Relaxed surfaces of Co3CuN (Pm-3m)

Miller indices refer to the conventional cell with roughly a = 3.7 Å. A slab's termination, or an adsorbate's site, needn't be the most stable one. Unless it was free, the lattice is the bulk crystal's, which may come from another functional.

A (100) slab (9 Co, 3 Cu and 3 N atoms, net moment 12.8 μB), relaxed in RPBE with the first 7 atoms held:
15
Lattice="3.7704 0 0 0 3.7704 0 0 0 23.566" pbc="T T F"
Cu 0 0 5.871
Co 1.885 1.885 5.895
Co 1.885 0 7.673
Co 0 1.885 7.673
N 1.885 1.885 7.716
Cu 0 0 9.59
Co 1.885 1.885 9.59
Co 1.885 0 11.451
Co 0 1.885 11.451
N 1.885 1.885 11.489
Cu 0 0 13.318
Co 1.885 1.885 13.389
Co 1.885 0 15.138
Co 0 1.885 15.138
N 1.885 1.885 15.324

A (100) slab with H added as an adsorbate (36 Co, 12 Cu, 1 H and 12 N atoms, net moment 51.6 μB), relaxed in RPBE with the first 32 atoms held:
61
Lattice="7.5408 0 0 0 7.5408 0 0 0 23.566" pbc="T T F"
N 1.885 1.885 5.744
N 5.656 1.885 5.744
N 1.885 5.656 5.744
N 5.656 5.656 5.744
Co 1.885 0 5.925
Co 5.656 0 5.925
Co 0 1.885 5.925
Co 3.77 1.885 5.925
Co 1.885 3.77 5.925
Co 5.656 3.77 5.925
Co 0 5.656 5.925
Co 3.77 5.656 5.925
Cu 0 0 7.737
Cu 3.77 0 7.737
Co 1.885 1.885 7.679
Co 5.656 1.885 7.679
Cu 0 3.77 7.737
Cu 3.77 3.77 7.737
Co 1.885 5.656 7.679
Co 5.656 5.656 7.679
Co 1.885 0 9.59
Co 5.656 0 9.59
Co 0 1.885 9.59
N 1.885 1.885 9.59
Co 3.77 1.885 9.59
N 5.656 1.885 9.59
Co 1.885 3.77 9.59
Co 5.656 3.77 9.59
Co 0 5.656 9.59
N 1.885 5.656 9.59
Co 3.77 5.656 9.59
N 5.656 5.656 9.59
Cu 7.536 0 11.479
Co 1.878 1.893 11.471
Co 5.665 1.884 11.471
Cu 0.002 3.769 11.484
Cu 3.771 3.776 11.479
Co 1.886 5.646 11.471
Co 5.655 5.656 11.473
Cu 3.773 7.538 11.481
Co 3.783 1.892 13.344
N 5.665 1.882 13.346
N 1.889 5.646 13.346
N 5.653 5.658 13.347
Co 1.879 7.528 13.344
Co 5.638 0 13.431
Co 0.012 1.88 13.408
N 1.891 1.879 13.357
Co 1.891 3.758 13.408
Co 5.651 3.773 13.388
Co 3.771 5.673 13.431
Co 7.538 5.66 13.388
Cu 7.532 0.01 15.186
Co 2.009 1.761 15.218
Co 5.647 1.942 15.165
Cu 0.012 3.758 15.181
Cu 3.761 3.779 15.186
Co 5.696 5.615 15.17
Co 1.829 5.664 15.165
Cu 3.787 7.524 15.288
H 2.848 0.923 16.372

A (100) slab with H added as an adsorbate (36 Co, 12 Cu, 1 H and 12 N atoms, net moment 51.4 μB), relaxed in RPBE with the first 32 atoms held:
61
Lattice="7.5408 0 0 0 7.5408 0 0 0 23.566" pbc="T T F"
N 1.885 1.885 5.744
N 5.656 1.885 5.744
N 1.885 5.656 5.744
N 5.656 5.656 5.744
Co 1.885 0 5.925
Co 5.656 0 5.925
Co 0 1.885 5.925
Co 3.77 1.885 5.925
Co 1.885 3.77 5.925
Co 5.656 3.77 5.925
Co 0 5.656 5.925
Co 3.77 5.656 5.925
Cu 0 0 7.737
Cu 3.77 0 7.737
Co 1.885 1.885 7.679
Co 5.656 1.885 7.679
Cu 0 3.77 7.737
Cu 3.77 3.77 7.737
Co 1.885 5.656 7.679
Co 5.656 5.656 7.679
Co 1.885 0 9.59
Co 5.656 0 9.59
Co 0 1.885 9.59
N 1.885 1.885 9.59
Co 3.77 1.885 9.59
N 5.656 1.885 9.59
Co 1.885 3.77 9.59
Co 5.656 3.77 9.59
Co 0 5.656 9.59
N 1.885 5.656 9.59
Co 3.77 5.656 9.59
N 5.656 5.656 9.59
Cu 0 3.796 11.445
Co 1.93 1.884 11.482
Co 5.611 1.884 11.482
Cu 3.77 3.775 11.481
Co 1.883 5.655 11.473
Co 5.657 5.655 11.473
Cu 0 7.529 11.452
Cu 3.77 7.535 11.477
Co 0 1.915 13.142
N 1.879 5.65 13.35
N 5.662 5.65 13.35
N 1.886 1.881 13.406
Co 3.77 1.882 13.376
N 5.655 1.881 13.406
Co 1.884 3.757 13.402
Co 5.657 3.757 13.402
Co 0 5.669 13.361
Co 3.77 5.663 13.35
Co 1.874 7.54 13.393
Co 5.666 7.54 13.393
Cu 3.77 0.029 15.148
Co 1.26 1.828 15.192
Co 6.281 1.828 15.192
Cu 3.77 3.734 15.153
Co 2.038 5.64 15.168
Co 5.502 5.64 15.168
Cu 0 4.034 15.265
Cu 0 7.195 15.377
H 0 1.259 16.262

A (100) slab with H added as an adsorbate (36 Co, 12 Cu, 1 H and 12 N atoms, net moment 51.4 μB), relaxed in RPBE with the first 32 atoms held:
61
Lattice="7.5408 0 0 0 7.5408 0 0 0 23.566" pbc="T T F"
N 1.885 1.885 5.744
N 5.656 1.885 5.744
N 1.885 5.656 5.744
N 5.656 5.656 5.744
Co 1.885 0 5.925
Co 5.656 0 5.925
Co 0 1.885 5.925
Co 3.77 1.885 5.925
Co 1.885 3.77 5.925
Co 5.656 3.77 5.925
Co 0 5.656 5.925
Co 3.77 5.656 5.925
Cu 0 0 7.737
Cu 3.77 0 7.737
Co 1.885 1.885 7.679
Co 5.656 1.885 7.679
Cu 0 3.77 7.737
Cu 3.77 3.77 7.737
Co 1.885 5.656 7.679
Co 5.656 5.656 7.679
Co 1.885 0 9.59
Co 5.656 0 9.59
Co 0 1.885 9.59
N 1.885 1.885 9.59
Co 3.77 1.885 9.59
N 5.656 1.885 9.59
Co 1.885 3.77 9.59
Co 5.656 3.77 9.59
Co 0 5.656 9.59
N 1.885 5.656 9.59
Co 3.77 5.656 9.59
N 5.656 5.656 9.59
Co 1.885 1.885 11.462
Co 5.656 1.885 11.472
Cu 3.774 3.774 11.483
Cu 7.537 3.774 11.483
Co 1.885 5.656 11.472
Co 5.656 5.656 11.477
Cu 3.774 7.537 11.483
Cu 7.537 7.537 11.483
N 1.885 1.885 13.329
N 5.656 1.885 13.347
N 1.885 5.656 13.347
Co 1.885 0 13.376
Co 0 1.885 13.376
Co 3.771 1.885 13.376
Co 1.885 3.771 13.376
Co 5.656 3.773 13.419
Co 3.773 5.656 13.419
N 5.656 5.656 13.354
Co 7.538 5.656 13.419
Co 5.656 7.538 13.419
Cu 0.021 0.021 15.202
Cu 3.749 0.021 15.202
Co 1.885 1.885 15.226
Co 5.656 1.885 15.164
Cu 0.021 3.749 15.202
Cu 3.749 3.749 15.202
Co 1.885 5.656 15.164
Co 5.656 5.656 15.177
H 1.885 1.885 16.761

A (100) slab (36 Co, 12 Cu and 12 N atoms, net moment 51.1 μB), relaxed in RPBE with the first 32 atoms held:
60
Lattice="7.5408 0 0 0 7.5408 0 0 0 23.566" pbc="T T F"
N 1.885 1.885 5.744
N 5.656 1.885 5.744
N 1.885 5.656 5.744
N 5.656 5.656 5.744
Co 1.885 0 5.925
Co 5.656 0 5.925
Co 0 1.885 5.925
Co 3.77 1.885 5.925
Co 1.885 3.77 5.925
Co 5.656 3.77 5.925
Co 0 5.656 5.925
Co 3.77 5.656 5.925
Cu 0 0 7.737
Cu 3.77 0 7.737
Co 1.885 1.885 7.679
Co 5.656 1.885 7.679
Cu 0 3.77 7.737
Cu 3.77 3.77 7.737
Co 1.885 5.656 7.679
Co 5.656 5.656 7.679
Co 1.885 0 9.59
Co 5.656 0 9.59
Co 0 1.885 9.59
N 1.885 1.885 9.59
Co 3.77 1.885 9.59
N 5.656 1.885 9.59
Co 1.885 3.77 9.59
Co 5.656 3.77 9.59
Co 0 5.656 9.59
N 1.885 5.656 9.59
Co 3.77 5.656 9.59
N 5.656 5.656 9.59
Cu 0 -0.001 11.481
Cu 3.77 0 11.481
Co 1.885 1.885 11.471
Co 5.656 1.885 11.471
Cu 0 3.771 11.481
Cu 3.77 3.77 11.481
Co 1.884 5.656 11.471
Co 5.656 5.656 11.471
N 1.887 1.885 13.348
N 5.654 1.885 13.348
N 1.884 5.655 13.347
N 5.657 5.655 13.347
Co 1.885 0 13.392
Co 5.656 0 13.392
Co 0 1.885 13.389
Co 3.77 1.885 13.396
Co 1.885 3.77 13.392
Co 5.656 3.77 13.392
Co 0 5.655 13.396
Co 3.77 5.655 13.387
Cu 3.77 0.006 15.193
Co 1.862 1.885 15.17
Co 5.679 1.885 15.17
Cu 0 3.777 15.194
Cu 3.77 3.765 15.193
Co 1.907 5.656 15.17
Co 5.633 5.656 15.17
Cu 0 7.534 15.193

A (100) slab with N added as an adsorbate (36 Co, 12 Cu and 13 N atoms, net moment 49.5 μB), relaxed in RPBE with the first 32 atoms held:
61
Lattice="7.5408 0 0 0 7.5408 0 0 0 23.566" pbc="T T F"
N 1.885 1.885 5.744
N 5.656 1.885 5.744
N 1.885 5.656 5.744
N 5.656 5.656 5.744
Co 1.885 0 5.925
Co 5.656 0 5.925
Co 0 1.885 5.925
Co 3.77 1.885 5.925
Co 1.885 3.77 5.925
Co 5.656 3.77 5.925
Co 0 5.656 5.925
Co 3.77 5.656 5.925
Cu 0 0 7.737
Cu 3.77 0 7.737
Co 1.885 1.885 7.679
Co 5.656 1.885 7.679
Cu 0 3.77 7.737
Cu 3.77 3.77 7.737
Co 1.885 5.656 7.679
Co 5.656 5.656 7.679
Co 1.885 0 9.59
Co 5.656 0 9.59
Co 0 1.885 9.59
N 1.885 1.885 9.59
Co 3.77 1.885 9.59
N 5.656 1.885 9.59
Co 1.885 3.77 9.59
Co 5.656 3.77 9.59
Co 0 5.656 9.59
N 1.885 5.656 9.59
Co 3.77 5.656 9.59
N 5.656 5.656 9.59
Cu 3.77 0.001 11.48
Co 1.888 1.885 11.474
Co 5.652 1.885 11.474
Cu 0 3.792 11.469
Cu 3.77 3.769 11.48
Co 1.89 5.656 11.477
Co 5.651 5.656 11.477
Cu 0 7.519 11.469
Co 0 1.885 13.219
Co 1.884 -0.001 13.39
Co 5.656 -0.001 13.39
N 1.899 1.885 13.359
Co 3.77 1.885 13.388
N 5.642 1.885 13.359
Co 1.884 3.771 13.39
Co 5.656 3.771 13.39
N 1.875 5.656 13.353
Co 3.77 5.656 13.387
N 5.665 5.656 13.353
Co 0 5.656 13.46
Cu 3.77 0.084 15.195
Co 1.65 1.885 15.187
Co 5.891 1.885 15.187
Cu 3.77 3.687 15.195
Co 2.019 5.656 15.177
Co 5.522 5.656 15.177
Cu 0 3.88 15.308
Cu 0 7.431 15.308
N 0 1.885 15.834
